Relaxed structures: Im-3m Ta(110) on P63/mmc BN(0001)

8 cells of Ta(110) on 11 of BN(0001), with [001] along [5-4-10]; the film is strained by +1.8% and −4.5% in the plane and +1.4% along its normal. The learned potential PET-MAD placed the film on the substrate, for up to three pairs of terminations. DFT then relaxed up to 6 Å on each side of the interface, with the rest of the substrate held and the rest of the film rigid, and the same atoms of each slab alone.

The interface (B66N66Ta40), relaxed in r2SCAN+rVV10:
172
Lattice="-1.2511 6.5011 0 -8.758 -2.1671 0 0 0 43.2" pbc="T T F"
N -7.49 -1.444 7.451
B -8.741 -0.722 7.452
B -6.239 -0.722 7.452
B -3.737 -0.722 7.452
N -8.742 0.723 7.451
N -6.239 0.723 7.451
N -3.737 0.723 7.451
N -1.235 0.723 7.451
B -7.49 1.445 7.452
B -4.988 1.445 7.452
B -2.486 1.445 7.452
N -7.49 2.89 7.451
N -4.988 2.89 7.451
N -2.486 2.89 7.451
B -8.741 3.612 7.452
B -6.239 3.612 7.452
B -3.737 3.612 7.452
B -1.234 3.612 7.452
N -6.239 5.057 7.451
N -3.737 5.057 7.451
N -1.235 5.057 7.451
B -2.486 5.779 7.452
B -7.516 -1.454 10.775
N -8.768 -0.731 10.775
N -6.265 -0.731 10.775
N -3.763 -0.732 10.775
B -8.768 0.713 10.775
B -6.265 0.713 10.775
B -3.763 0.713 10.775
B -1.261 0.713 10.775
N -7.517 1.436 10.775
N -5.014 1.436 10.775
N -2.512 1.436 10.775
B -7.516 2.88 10.775
B -5.014 2.88 10.775
B -2.512 2.88 10.775
N -8.768 3.603 10.775
N -6.266 3.603 10.775
N -3.763 3.603 10.775
N -1.261 3.603 10.775
B -6.265 5.047 10.775
B -3.763 5.047 10.775
B -1.261 5.047 10.775
N -2.512 5.77 10.775
N -7.507 -1.445 14.143
B -8.758 -0.722 14.143
B -6.256 -0.722 14.143
B -3.753 -0.722 14.143
N -8.758 0.722 14.143
N -6.256 0.722 14.143
N -3.753 0.722 14.143
N -1.251 0.722 14.143
B -7.507 1.445 14.143
B -5.005 1.445 14.143
B -2.502 1.445 14.143
N -7.507 2.889 14.143
N -5.005 2.889 14.143
N -2.502 2.889 14.143
B -8.758 3.612 14.143
B -6.256 3.612 14.143
B -3.753 3.612 14.143
B -1.251 3.612 14.143
N -6.256 5.056 14.143
N -3.753 5.056 14.143
N -1.251 5.056 14.143
B -2.502 5.779 14.143
B -7.507 -1.445 17.379
N -8.758 -0.722 17.379
N -6.256 -0.722 17.379
N -3.753 -0.722 17.379
B -8.758 0.722 17.379
B -6.256 0.722 17.379
B -3.753 0.722 17.379
B -1.251 0.722 17.379
N -7.507 1.445 17.379
N -5.005 1.445 17.379
N -2.502 1.445 17.379
B -7.507 2.889 17.379
B -5.005 2.889 17.379
B -2.502 2.889 17.379
N -8.758 3.612 17.379
N -6.256 3.612 17.379
N -3.753 3.612 17.379
N -1.251 3.612 17.379
B -6.256 5.056 17.379
B -3.753 5.056 17.379
B -1.251 5.056 17.379
N -2.502 5.779 17.379
N -7.518 -1.455 20.595
B -8.771 -0.733 20.608
B -6.266 -0.733 20.62
N -8.77 0.713 20.587
N -6.265 0.711 20.617
N -1.264 0.712 20.635
B -7.517 1.434 20.601
N -7.517 2.88 20.6
B -8.769 3.602 20.601
B -1.263 3.601 20.627
N -1.263 5.046 20.626
B -3.765 -0.733 20.694
N -3.765 0.712 20.697
B -5.015 1.434 20.67
B -2.514 1.434 20.674
N -5.016 2.879 20.693
N -2.513 2.879 20.678
B -6.267 3.602 20.65
B -3.764 3.602 20.698
N -6.267 5.046 20.665
N -3.764 5.046 20.702
B -2.514 5.769 20.656
N -8.793 -0.734 23.53
N -7.51 1.447 23.505
B -8.758 0.704 23.591
B -7.547 -1.431 23.703
B -7.527 2.875 23.689
N -8.777 3.617 23.675
N -6.324 -0.685 23.928
B -1.237 0.709 23.929
B -6.285 0.753 23.859
N -1.21 3.58 23.917
B -1.242 5.031 23.888
N -6.321 3.587 24.009
N -2.48 5.767 24.039
N -5.032 1.466 24.137
N -2.485 1.391 24.198
B -5.029 2.902 24.173
N -3.82 -0.765 24.256
B -2.443 2.86 24.344
N -3.733 3.609 24.258
B -6.361 5.041 24.279
B -3.767 5.061 24.333
B -3.786 0.704 24.479
Ta -9.198 1.149 26.446
Ta -7.26 3.333 26.41
Ta -4.121 -0.972 26.517
Ta -6.789 -0.263 26.456
Ta -2.272 1.206 26.484
Ta -9.896 4.136 26.467
Ta -4.952 1.855 26.573
Ta -3.044 4.085 26.564
Ta -8.876 -0.617 28.803
Ta -7.024 1.547 28.8
Ta -9.498 2.644 28.83
Ta -7.634 4.797 28.828
Ta -4.504 0.473 28.909
Ta -2.621 2.649 28.896
Ta -5.131 3.714 28.865
Ta -3.23 5.892 28.86
Ta -6.689 -0.072 31.215
Ta -9.191 1.012 31.215
Ta -2.31 1.012 31.215
Ta -4.812 2.095 31.215
Ta -7.315 3.179 31.215
Ta -9.817 4.262 31.215
Ta -2.936 4.262 31.215
Ta -5.438 5.346 31.215
Ta -8.876 -0.614 33.601
Ta -4.497 0.469 33.601
Ta -6.999 1.553 33.601
Ta -9.501 2.636 33.601
Ta -2.62 2.636 33.601
Ta -5.122 3.72 33.601
Ta -7.625 4.803 33.601
Ta -3.246 5.887 33.601
Ta -6.681 -0.073 35.84
Ta -9.183 1.011 35.84
Ta -2.302 1.011 35.84
Ta -4.804 2.094 35.84
Ta -7.307 3.178 35.84
Ta -9.809 4.261 35.84
Ta -2.928 4.261 35.84
Ta -5.43 5.345 35.84

The strained slab of Im-3m Ta(110) alone (Ta40), relaxed in r2SCAN+rVV10:
40
Lattice="-1.2511 6.5011 0 -8.758 -2.1671 0 0 0 22.4" pbc="T T F"
Ta -6.672 -0.053 6.56
Ta -9.175 1.033 6.56
Ta -2.293 1.033 6.56
Ta -4.796 2.115 6.56
Ta -7.298 3.2 6.56
Ta -9.8 4.282 6.56
Ta -2.919 4.282 6.56
Ta -5.421 5.367 6.56
Ta -8.862 -0.593 8.835
Ta -4.482 0.49 8.835
Ta -6.985 1.574 8.835
Ta -9.487 2.657 8.835
Ta -2.606 2.658 8.835
Ta -5.108 3.741 8.835
Ta -7.611 4.825 8.835
Ta -3.232 5.908 8.835
Ta -6.673 -0.052 11.201
Ta -9.175 1.032 11.201
Ta -2.294 1.032 11.201
Ta -4.796 2.116 11.201
Ta -7.298 3.199 11.201
Ta -9.801 4.283 11.201
Ta -2.919 4.283 11.201
Ta -5.422 5.366 11.201
Ta -8.86 -0.594 13.587
Ta -4.481 0.489 13.587
Ta -6.983 1.573 13.587
Ta -9.485 2.656 13.587
Ta -2.604 2.656 13.587
Ta -5.106 3.74 13.587
Ta -7.608 4.823 13.587
Ta -3.229 5.907 13.587
Ta -6.665 -0.053 15.827
Ta -9.167 1.031 15.827
Ta -2.286 1.031 15.827
Ta -4.788 2.114 15.827
Ta -7.29 3.198 15.827
Ta -9.793 4.282 15.827
Ta -2.911 4.282 15.827
Ta -5.414 5.365 15.827
